Relaxed structures: YCuOSe

In YCuOSe, every Se atom was replaced by S or Te. Each began in the structure of YCuOSe, and the atoms and the lattice relaxed within its symmetry.

YCuOSe (P4/nmm), relaxed in PBEsol (VASP):
{"group": "P4/nmm", "origin": 2, "cell": {"a": 3.844, "c": 8.586}, "sites": [["Cu", "2a", 0.25, 0.75, 0], ["O", "2b", 0.25, 0.75, 0.5], ["Se", "2c", 0.25, 0.25, 0.1831], ["Y", "2c", 0.25, 0.25, 0.6298]]}

YCuOSe (P4/nmm), relaxed in LDA (GPAW):
{"group": "P4/nmm", "origin": 2, "cell": {"a": 3.797, "c": 8.478}, "sites": [["Cu", "2a", 0.25, 0.75, 0], ["O", "2b", 0.25, 0.75, 0.5], ["Se", "2c", 0.25, 0.25, 0.1838], ["Y", "2c", 0.25, 0.25, 0.6305]]}

YCuOSe (P4/nmm), relaxed in LDA+U (SIESTA):
{"group": "P4/nmm", "origin": 2, "cell": {"a": 3.811, "c": 8.559}, "sites": [["Cu", "2a", 0.25, 0.75, 0], ["O", "2b", 0.25, 0.75, 0.5], ["Se", "2c", 0.25, 0.25, 0.1867], ["Y", "2c", 0.25, 0.25, 0.6304]]}

YCuOS (P4/nmm), relaxed in LDA (GPAW):
{"group": "P4/nmm", "origin": 2, "cell": {"a": 3.736, "c": 8.101}, "sites": [["Cu", "2a", 0.25, 0.75, 0], ["O", "2b", 0.25, 0.75, 0.5], ["S", "2c", 0.25, 0.25, 0.176], ["Y", "2c", 0.25, 0.25, 0.6393]]}

YCuOS (P4/nmm), relaxed in LDA+U (SIESTA):
{"group": "P4/nmm", "origin": 2, "cell": {"a": 3.753, "c": 8.127}, "sites": [["Cu", "2a", 0.25, 0.75, 0], ["O", "2b", 0.25, 0.75, 0.5], ["S", "2c", 0.25, 0.25, 0.1785], ["Y", "2c", 0.25, 0.25, 0.6399]]}

YCuOTe (P4/nmm), relaxed in LDA (GPAW):
{"group": "P4/nmm", "origin": 2, "cell": {"a": 3.898, "c": 9.118}, "sites": [["Cu", "2a", 0.25, 0.75, 0], ["O", "2b", 0.25, 0.75, 0.5], ["Te", "2c", 0.25, 0.25, 0.1877], ["Y", "2c", 0.25, 0.25, 0.6163]]}

YCuOS (P4/nmm), held on the lattice of YCuOSe, relaxed in PBEsol (VASP):
{"group": "P4/nmm", "origin": 2, "cell": {"a": 3.844, "c": 8.586}, "sites": [["Cu", "2a", 0.25, 0.75, 0], ["O", "2b", 0.25, 0.75, 0.5], ["S", "2c", 0.25, 0.25, 0.1711], ["Y", "2c", 0.25, 0.25, 0.6325]]}

YCuOS (P4/nmm), held on the lattice of YCuOSe, relaxed in LDA (GPAW):
{"group": "P4/nmm", "origin": 2, "cell": {"a": 3.797, "c": 8.477}, "sites": [["Cu", "2a", 0.25, 0.75, 0], ["O", "2b", 0.25, 0.75, 0.5], ["S", "2c", 0.25, 0.25, 0.172], ["Y", "2c", 0.25, 0.25, 0.6331]]}

YCuOS (P4/nmm), held on the lattice of YCuOSe, relaxed in r2SCAN (VASP):
{"group": "P4/nmm", "origin": 2, "cell": {"a": 3.873, "c": 8.739}, "sites": [["Cu", "2a", 0.25, 0.75, 0], ["O", "2b", 0.25, 0.75, 0.5], ["S", "2c", 0.25, 0.25, 0.171], ["Y", "2c", 0.25, 0.25, 0.6304]]}
